Relaxed structures: ZnS0.125Te0.875/Hg0.4375Cd0.4375Mg0.125S0.6875Se0.125Te0.1875 on InP(001)

Each layer is strained to the substrate's lattice, and an alloy is one quasirandom cell.

Bulk Hg0.4375Cd0.4375Mg0.125S0.6875Se0.125Te0.1875, strained in its (001) plane (7 Cd, 7 Hg, 2 Mg, 11 S, 2 Se and 3 Te atoms), relaxed in r2SCAN+rVV10:
32
Lattice="8.3226 0 0 0 8.3226 0 0 0 12.3689" pbc="T T T"
Cd 4.211 4.156 0.669
Mg 8.265 4.163 0.678
Hg 8.305 8.288 0.712
Hg 4.166 8.312 0.789
S 6.304 4.26 2.141
Se 2.027 4.257 2.155
S 2.055 8.21 2.192
S 6.256 8.285 2.247
Hg 2.022 2.019 3.523
Hg 6.304 2.167 3.595
Cd 6.323 6.239 3.794
Hg 2.05 6.302 3.916
Te 4.13 2.115 5.333
Te 0.026 1.939 5.448
Se 4.21 6.324 5.401
S 8.302 6.318 5.441
Cd 0.131 4.266 6.909
Cd 3.965 4.291 7.031
Hg 4.216 0.06 7.174
Mg 0.002 8.089 7.154
Te 6.24 4.145 8.586
S 2.02 4.218 8.622
S 2.022 8.267 8.575
S 6.347 8.273 8.611
Hg 2.042 2.069 10.048
Cd 2.076 6.262 10.148
Cd 6.265 1.913 10.223
Cd 6.249 6.342 10.244
S 4.132 2.04 11.606
S 0.021 6.173 11.647
S 4.14 6.26 11.609
S 0.016 2.109 11.681

A superlattice of the two layers (9 Cd, 12 Hg, 3 Mg, 19 S, 4 Se, 25 Te and 24 Zn atoms), relaxed in r2SCAN:
96
Lattice="8.3226 0 0 0 8.3226 0 0 0 36.8957" pbc="T T T"
Zn 0.016 4.304 0.791
Zn 4.183 4.255 0.782
Zn 0.152 8.182 0.949
Zn 4.015 8.233 0.942
Te 2.113 4.169 2.342
S 2.107 8.305 2.346
Te 6.241 4.148 2.356
Te 6.226 8.301 2.355
Zn 2.107 6.392 3.723
Zn 2.22 1.931 3.78
Zn 6.092 2.054 3.943
Zn 6.235 6.224 3.887
S 4.126 2.042 5.274
Te 0.033 2.053 5.287
Te 0.047 6.261 5.34
Te 4.128 6.242 5.361
Zn 4.154 0.162 6.725
Zn 4.14 3.961 6.713
Zn 0.001 0.018 6.891
Zn 0.022 4.139 6.85
Te 2.12 0.008 8.372
Te 6.203 0.029 8.367
Te 2.12 4.115 8.373
Te 6.214 4.132 8.372
Zn 2.101 2.059 9.947
Zn 2.107 6.22 9.914
Zn 6.221 6.265 9.943
Zn 6.264 2.06 9.982
Te 0.044 2.048 11.518
Te 4.156 2.05 11.521
Te 0.028 6.271 11.514
Te 4.143 6.291 11.527
Zn 0.025 4.142 13.043
Zn 4.166 4.169 13.003
Zn 0.189 0.025 13.172
Zn 4.019 0.02 13.17
Te 6.254 0.043 14.562
S 2.114 0.065 14.585
Te 2.116 4.139 14.592
Te 6.232 4.1 14.563
Zn 2.099 6.44 15.889
Zn 6.287 6.24 16.011
Zn 2.237 1.942 16.111
Zn 6.094 2.058 16.228
S 4.143 2.009 17.526
Te 0.061 6.156 17.506
Te 4.16 6.226 17.472
Te 0.03 2.131 17.581
Cd 4.15 3.998 19.157
Hg 4.224 8.299 19.263
Hg 8.152 8.265 19.255
Mg 8.285 4.175 19.412
S 6.231 4.27 20.698
S 2.046 8.239 20.662
Se 2.081 4.257 20.781
S 6.198 0.028 20.874
Hg 1.955 1.965 22.076
Hg 6.236 2.239 22.251
Cd 6.289 6.258 22.363
Hg 2.092 6.442 22.451
Te 4.047 2.117 23.931
Te 0.004 1.978 24.036
Se 4.203 6.323 23.996
S 8.314 6.361 23.973
Cd 0.138 4.328 25.465
Cd 3.956 4.294 25.628
Mg 0.01 8.108 25.712
Hg 4.224 0.064 25.758
S 2.014 8.274 27.15
S 2.003 4.23 27.203
Te 6.25 4.158 27.151
S 6.361 8.284 27.171
Hg 2.032 2.078 28.624
Cd 2.056 6.27 28.726
Cd 6.263 1.919 28.787
Cd 6.246 6.361 28.806
S 4.132 2.039 30.173
S 0.005 6.187 30.227
S 4.137 6.263 30.169
S 0.006 2.116 30.255
Cd 4.279 4.162 31.597
Mg 8.227 4.171 31.602
Hg 0.042 8.3 31.669
Hg 4.112 8.301 31.728
Se 2.036 4.277 33.004
S 6.317 4.222 33.129
S 6.255 8.241 33.138
S 2.058 8.259 33.2
Hg 6.272 2.049 34.545
Hg 2.058 2.135 34.488
Cd 6.324 6.254 34.735
Hg 2.018 6.228 34.81
Te 4.139 2.049 36.306
Se 4.184 6.285 36.335
Te 0.035 2.043 36.365
S 8.317 6.277 36.423
